Relaxed structures: Pnma Ni2Si(101) on Pm-3m RuAl(111)

2 cells of Ni2Si(101) on 4 of RuAl(111), with [010] along [1-21]; the film is strained by −1.4% and −1.5% in the plane and +1.8% along its normal. The learned potential PET-MAD placed the film on the substrate, for up to three pairs of terminations. DFT then relaxed up to 6 Å on each side of the interface, with the rest of the substrate held and the rest of the film rigid, and the same atoms of each slab alone.

The strained slab of Pnma Ni2Si(101) alone (48 Ni and 24 Si atoms), relaxed in r2SCAN+rVV10:
72
Lattice="0 7.2962 0 -8.4249 0 0 0 0 25.6" pbc="T T F"
Si -2.547 2.376 7.019
Si -2.552 6.024 7.018
Ni -3.816 0.553 7.215
Ni -5.85 2.375 7.239
Ni -3.816 4.199 7.215
Ni -5.846 6.024 7.238
Ni -1.284 0.55 7.507
Ni -1.284 4.201 7.508
Si -8.063 2.377 7.64
Si -8.058 6.024 7.643
Si -5.715 0.552 8.525
Si -5.716 4.2 8.524
Ni -4.015 2.376 8.903
Ni -4.014 6.024 8.903
Ni -7.961 0.553 9.214
Ni -1.39 2.377 9.23
Ni -7.962 4.2 9.215
Ni -1.39 6.025 9.23
Si -2.739 0.552 9.443
Si -2.739 4.2 9.443
Ni -6.331 2.376 9.844
Ni -6.332 6.024 9.843
Ni -4.705 0.551 10.646
Ni -4.705 4.199 10.646
Si -8.307 2.378 10.931
Si -8.307 6.027 10.931
Ni -1.218 0.557 11.155
Ni -3.061 2.376 11.22
Ni -1.218 4.205 11.155
Ni -3.061 6.024 11.22
Ni -7.071 0.552 11.595
Ni -7.07 4.2 11.595
Si -5.321 2.374 11.892
Si -5.321 6.022 11.892
Si -2.946 0.552 12.658
Si -2.946 4.2 12.658
Ni -1.233 2.393 12.93
Ni -1.233 6.041 12.93
Ni -5.23 0.546 13.306
Ni -5.23 4.194 13.306
Ni -7.072 2.372 13.367
Ni -7.072 6.02 13.367
Si -8.422 0.557 13.534
Si -8.422 4.205 13.534
Ni -3.576 2.375 13.906
Ni -3.576 6.023 13.906
Ni -1.955 0.556 14.726
Ni -1.955 4.204 14.726
Si -5.559 2.378 15.111
Si -5.559 6.026 15.111
Ni -0.307 2.38 15.222
Ni -0.307 6.028 15.222
Ni -6.91 0.554 15.271
Ni -6.91 4.202 15.271
Ni -4.279 0.554 15.594
Ni -4.279 4.202 15.594
Si -2.554 2.379 16.059
Si -2.554 6.027 16.059
Si -0.398 0.556 16.635
Si -0.398 4.204 16.635
Ni -6.981 2.379 17.043
Ni -6.981 6.027 17.043
Ni -4.437 2.379 17.311
Ni -4.437 6.027 17.311
Ni -2.631 0.555 17.424
Ni -2.631 4.203 17.424
Si -5.675 0.555 17.575
Si -5.675 4.203 17.575
Ni -0.952 2.38 17.825
Ni -0.952 6.027 17.825
Ni -7.734 0.556 18.505
Ni -7.734 4.205 18.505

The interface (28 Al, 48 Ni, 28 Ru and 24 Si atoms), relaxed in r2SCAN+rVV10:
128
Lattice="0 7.2962 0 -8.4249 0 0 0 0 38.4" pbc="T T F"
Al -6.318 1.214 7.453
Al -2.105 1.214 7.453
Al -4.212 4.862 7.453
Al 0.001 4.862 7.453
Ru -6.319 3.647 8.16
Ru -2.106 3.647 8.16
Ru -4.212 7.295 8.16
Ru 0 7.295 8.16
Al -4.212 2.432 9.068
Al 0 2.432 9.068
Al -6.318 6.08 9.068
Al -2.106 6.08 9.068
Ru -6.319 1.215 9.927
Ru -2.107 1.215 9.927
Ru -4.213 4.863 9.927
Ru -0.001 4.863 9.927
Al -4.213 0 10.764
Al 0 0 10.764
Al -6.319 3.648 10.764
Al -2.107 3.648 10.764
Ru -4.212 2.432 11.629
Ru 0 2.432 11.629
Ru -6.318 6.08 11.629
Ru -2.106 6.08 11.629
Al -6.319 1.216 12.482
Al -2.106 1.216 12.482
Al -4.212 4.864 12.482
Al 0 4.864 12.482
Ru -4.213 0.005 13.347
Ru -0.008 0.007 13.337
Ru -2.097 3.655 13.338
Ru -6.331 3.65 13.357
Al -4.216 2.436 14.166
Al -6.331 6.089 14.176
Al -2.114 6.089 14.224
Al -8.424 2.429 14.259
Ru -2.117 1.227 15.05
Ru -4.231 4.864 15.036
Ru -6.315 1.221 15.061
Ru -0.01 4.856 15.068
Al -0.019 0.009 15.858
Al -6.361 3.644 15.949
Al -2.105 3.659 15.87
Al -4.208 7.29 15.912
Ru -4.237 2.445 16.741
Ru -6.343 6.085 16.755
Ru -2.108 6.078 16.861
Ru -0.01 2.403 16.962
Al -4.199 4.894 17.527
Al -2.13 1.238 17.574
Al -6.339 1.27 17.629
Al -8.411 4.816 17.645
Ru -0.021 7.214 18.415
Ru -4.277 0.062 18.507
Ru -2.108 3.584 18.457
Ru -6.205 3.75 18.639
Si -4.265 2.592 19.081
Si -6.187 6.16 19.068
Si -2.205 6.551 19.33
Ni -0.675 1.721 19.923
Ni -3.863 5.064 19.958
Ni -0.859 5.069 20.215
Ni -2.979 1.246 20.256
Ni -5.792 1.404 20.445
Ni -7.584 3.384 20.496
Ni -7.594 7.01 20.602
Si -2.309 3.345 20.748
Ni -6.022 5.148 21.048
Ni -4.441 3.284 21.526
Ni -4.179 6.95 21.681
Ni -1.287 7.129 21.723
Si -7.862 1.488 21.901
Si -8.043 5.286 22.058
Ni -2.649 5.058 22.274
Ni -0.75 3.325 22.35
Ni -2.83 1.645 22.537
Si -5.123 1.479 22.715
Ni -6.663 3.336 22.72
Ni -6.599 6.968 22.784
Si -4.849 5.144 22.953
Si -2.497 6.986 23.654
Si -2.458 3.373 23.839
Ni -0.735 1.408 23.921
Ni -0.795 5.233 24.001
Ni -4.729 3.267 24.342
Ni -4.727 7.036 24.38
Ni -6.606 1.517 24.456
Ni -6.593 5.133 24.466
Si -7.99 3.325 24.647
Si -7.927 6.974 24.712
Ni -3.077 1.496 25.036
Ni -3.131 5.19 24.977
Ni -1.494 3.33 25.848
Ni -1.494 6.978 25.848
Si -5.064 1.51 26.162
Si -5.064 5.158 26.162
Ni -6.401 3.334 26.337
Ni -6.401 6.982 26.337
Ni -8.278 1.51 26.357
Ni -8.278 5.158 26.357
Ni -3.853 3.334 26.791
Ni -3.853 6.982 26.791
Si -2.123 1.507 27.075
Si -2.123 5.155 27.075
Si -8.19 3.334 27.762
Si -8.19 6.982 27.762
Ni -6.456 1.511 28.065
Ni -6.456 5.159 28.065
Ni -2.045 3.332 28.478
Ni -2.045 6.98 28.478
Ni -3.84 1.511 28.571
Ni -3.84 5.159 28.571
Si -5.172 3.335 28.875
Si -5.172 6.983 28.875
Ni -0.431 1.509 28.951
Ni -0.431 5.157 28.951
Ni -7.192 3.334 29.83
Ni -7.192 6.982 29.83
Ni -5.537 1.508 30.383
Si -2.32 1.511 30.391
Ni -3.588 3.335 30.444
Ni -5.537 5.157 30.383
Si -2.32 5.159 30.391
Ni -3.588 6.983 30.444
Ni -0.979 3.334 30.739
Ni -0.979 6.983 30.739
Si -7.801 1.511 31.016
Si -7.801 5.159 31.016

The strained slab of Pnma Ni2Si(101) alone (48 Ni and 24 Si atoms), relaxed in r2SCAN+rVV10:
72
Lattice="0 7.2962 0 -8.4249 0 0 0 0 25.6" pbc="T T F"
Si -5.314 3.316 7.179
Si -5.314 6.964 7.179
Ni -3.716 1.492 7.4
Ni -3.716 5.14 7.4
Ni -1.128 1.492 7.665
Si -2.385 3.316 7.683
Ni -1.128 5.14 7.666
Si -2.385 6.964 7.683
Ni -7.534 3.316 7.769
Ni -7.534 6.964 7.769
Ni -5.9 1.492 8.367
Ni -5.9 5.14 8.366
Si -7.96 1.492 9.209
Ni -4.243 3.316 9.222
Si -7.96 5.14 9.209
Ni -4.243 6.964 9.222
Ni -0.898 3.316 9.502
Ni -0.898 6.964 9.501
Ni -2.666 1.492 9.709
Ni -2.666 5.14 9.709
Ni -6.689 3.316 10.141
Ni -6.689 6.964 10.141
Si -4.937 1.492 10.402
Si -4.937 5.14 10.402
Si -2.473 3.316 11.121
Si -2.473 6.964 11.121
Ni -0.726 1.492 11.306
Ni -0.726 5.14 11.306
Ni -4.75 3.316 11.813
Ni -4.75 6.964 11.813
Ni -6.633 1.492 11.88
Ni -6.633 5.14 11.88
Si -7.994 3.316 12.064
Si -7.994 6.964 12.064
Ni -3.106 1.491 12.362
Ni -3.106 5.139 12.362
Ni -1.529 3.313 13.243
Ni -1.529 6.961 13.243
Si -5.099 1.494 13.556
Si -5.099 5.142 13.556
Ni -6.437 3.317 13.731
Ni -6.437 6.965 13.731
Ni -8.313 1.493 13.751
Ni -8.313 5.141 13.751
Ni -3.888 3.317 14.186
Ni -3.888 6.965 14.186
Si -2.159 1.491 14.469
Si -2.159 5.139 14.469
Si -8.226 3.318 15.156
Si -8.226 6.966 15.156
Ni -6.492 1.495 15.459
Ni -6.492 5.143 15.459
Ni -2.08 3.315 15.873
Ni -2.08 6.963 15.873
Ni -3.876 1.494 15.965
Ni -3.876 5.143 15.965
Ni -0.466 1.492 16.346
Si -5.207 3.318 16.269
Ni -0.466 5.14 16.346
Si -5.207 6.966 16.269
Ni -7.228 3.317 17.225
Ni -7.228 6.965 17.225
Ni -5.572 1.492 17.777
Si -2.355 1.495 17.785
Ni -3.623 3.319 17.839
Ni -5.572 5.14 17.777
Si -2.355 5.143 17.785
Ni -3.623 6.967 17.839
Ni -1.014 3.318 18.134
Ni -1.014 6.966 18.134
Si -7.836 1.494 18.41
Si -7.836 5.142 18.41

The interface (28 Al, 48 Ni, 28 Ru and 24 Si atoms), relaxed in r2SCAN+rVV10:
128
Lattice="0 7.2962 0 -8.4249 0 0 0 0 38.4" pbc="T T F"
Al -6.318 1.214 7.564
Al -2.105 1.214 7.564
Al -4.212 4.862 7.564
Al 0.001 4.862 7.564
Ru -6.319 3.647 8.27
Ru -2.106 3.647 8.27
Ru -4.212 7.295 8.27
Ru 0 7.295 8.27
Al -4.212 2.432 9.179
Al 0 2.432 9.179
Al -6.318 6.08 9.179
Al -2.106 6.08 9.179
Ru -6.319 1.215 10.037
Ru -2.107 1.215 10.037
Ru -4.213 4.863 10.037
Ru -0.001 4.863 10.037
Al -4.213 0 10.874
Al 0 0 10.874
Al -6.319 3.648 10.874
Al -2.107 3.648 10.874
Ru -4.212 2.432 11.739
Ru 0 2.432 11.739
Ru -6.318 6.08 11.739
Ru -2.106 6.08 11.739
Al -6.319 1.216 12.592
Al -2.106 1.216 12.592
Al -4.212 4.864 12.592
Al 0 4.864 12.592
Ru -4.21 0.001 13.419
Ru -0.004 0.011 13.436
Ru -6.324 3.65 13.477
Ru -2.108 3.662 13.46
Al -4.207 2.426 14.315
Al -8.416 2.452 14.337
Al -6.324 6.094 14.32
Al -2.105 6.098 14.356
Ru -4.225 4.853 15.145
Ru -6.315 1.227 15.197
Ru -2.084 1.24 15.2
Ru -0.005 4.884 15.19
Al -8.423 0.032 15.913
Al -4.147 0.005 15.862
Al -6.335 3.656 16.046
Al -2.122 3.653 15.984
Ru -4.251 2.33 16.961
Ru -0.039 2.459 17
Ru -6.276 6.183 16.968
Ru -2.123 6.108 17.1
Al -4.161 4.692 17.581
Al -8.315 4.932 17.706
Al -6.419 1.335 17.836
Al -2.248 1.274 17.869
Ru -4.487 7.045 18.346
Ru -0.158 0.021 18.4
Ru -2.054 3.722 18.527
Ru -6.148 3.658 18.708
Si -8.283 3.188 19.459
Ni -4.207 1.75 19.68
Ni -4.16 5.164 19.962
Ni -2.47 7.007 19.973
Ni -0.746 5.178 20.295
Ni -0.925 1.538 20.364
Si -7.886 7.023 20.492
Ni -6.731 1.681 20.562
Ni -2.756 3.365 20.701
Ni -6.646 5.192 20.753
Si -4.967 7.096 20.776
Si -5.127 3.405 20.905
Si -2.693 1.404 21.727
Si -2.6 5.323 21.724
Ni -0.83 3.389 22.083
Ni -1.006 7.017 22.142
Ni -4.868 1.558 22.363
Ni -6.67 7.063 22.419
Ni -6.716 3.373 22.509
Ni -4.831 5.219 22.454
Si -8.069 1.559 22.598
Si -8.057 5.211 22.616
Ni -3.212 3.374 23.068
Ni -3.265 7.023 23.122
Ni -1.597 1.554 23.84
Ni -1.594 5.201 23.851
Si -5.19 3.387 24.152
Si -5.218 7.025 24.194
Ni -6.538 1.557 24.344
Ni -6.542 5.203 24.355
Ni -8.37 7.027 24.417
Ni -8.396 3.372 24.452
Ni -3.973 1.564 24.816
Ni -3.965 5.2 24.839
Si -2.223 3.378 25.099
Si -2.191 7.029 25.116
Si -8.236 1.549 25.882
Si -8.236 5.197 25.882
Ni -6.543 3.379 26.14
Ni -6.543 7.027 26.14
Ni -2.116 1.557 26.506
Ni -2.116 5.205 26.506
Ni -3.965 3.385 26.582
Ni -3.965 7.033 26.582
Si -5.308 1.558 26.769
Si -5.308 5.206 26.769
Ni -0.466 3.376 27.087
Ni -0.466 7.024 27.087
Ni -7.245 1.554 27.935
Ni -7.245 5.202 27.935
Si -2.436 3.377 28.32
Si -2.436 7.025 28.32
Ni -3.774 1.553 28.46
Ni -5.605 3.378 28.491
Ni -3.774 5.202 28.46
Ni -5.605 7.026 28.491
Ni -1.142 1.553 28.756
Ni -1.142 5.201 28.756
Si -7.889 3.377 29.212
Si -7.889 7.025 29.212
Si -5.387 1.553 30.132
Si -5.387 5.201 30.132
Ni -3.847 3.378 30.257
Ni -3.847 7.026 30.257
Ni -1.328 3.377 30.51
Ni -1.328 7.025 30.51
Ni -7.944 1.553 30.572
Ni -7.944 5.201 30.572
Si -2.564 1.553 30.7
Si -2.564 5.201 30.7
Ni -6.361 3.377 30.903
Ni -6.361 7.025 30.903

The strained slab of Pnma Ni2Si(101) alone (48 Ni and 24 Si atoms), relaxed in r2SCAN+rVV10:
72
Lattice="0 7.2962 0 -8.4249 0 0 0 0 24" pbc="T T F"
Ni -4.22 1.545 6.534
Ni -4.22 5.193 6.534
Si -8.003 3.369 6.718
Si -8.003 7.017 6.718
Ni -0.81 1.544 6.929
Ni -2.631 3.369 6.89
Ni -0.81 5.193 6.929
Ni -2.631 7.017 6.89
Ni -6.753 1.545 7.215
Ni -6.753 5.193 7.215
Si -5.165 3.369 7.276
Si -5.165 7.017 7.276
Si -2.693 1.545 8.229
Si -2.693 5.193 8.229
Ni -0.965 3.368 8.662
Ni -0.965 7.016 8.662
Ni -4.947 1.545 8.949
Ni -4.947 5.193 8.949
Ni -6.791 3.369 8.958
Ni -6.791 7.017 8.958
Si -8.126 1.544 9.178
Si -8.126 5.192 9.178
Ni -3.286 3.369 9.545
Ni -3.286 7.017 9.545
Ni -1.672 1.544 10.369
Ni -1.672 5.192 10.369
Si -5.262 3.37 10.632
Si -5.262 7.018 10.632
Ni -6.598 1.545 10.874
Ni -6.598 5.193 10.874
Ni -0.029 3.366 10.965
Ni -0.029 7.014 10.965
Ni -4.035 1.547 11.32
Ni -4.035 5.195 11.32
Si -2.3 3.369 11.599
Si -2.3 7.018 11.599
Si -8.301 1.539 12.391
Si -8.301 5.187 12.391
Ni -6.609 3.369 12.649
Ni -6.609 7.017 12.649
Ni -2.181 1.547 13.015
Ni -2.181 5.195 13.015
Ni -4.03 3.375 13.091
Ni -4.03 7.023 13.091
Si -5.373 1.548 13.278
Si -5.373 5.196 13.278
Ni -0.532 3.366 13.596
Ni -0.532 7.014 13.596
Ni -7.31 1.544 14.444
Ni -7.31 5.192 14.444
Si -2.502 3.367 14.829
Si -2.502 7.015 14.829
Ni -3.84 1.544 14.969
Ni -5.67 3.368 15
Ni -3.84 5.192 14.969
Ni -5.67 7.016 15
Ni -1.207 1.543 15.265
Ni -1.207 5.191 15.265
Si -7.955 3.367 15.721
Si -7.955 7.015 15.721
Si -5.453 1.543 16.641
Si -5.453 5.191 16.641
Ni -3.913 3.368 16.766
Ni -3.913 7.016 16.766
Ni -1.393 3.367 17.02
Ni -1.393 7.015 17.02
Ni -8.009 1.543 17.081
Ni -8.009 5.191 17.081
Si -2.629 1.543 17.209
Si -2.629 5.191 17.209
Ni -6.427 3.367 17.412
Ni -6.427 7.015 17.412
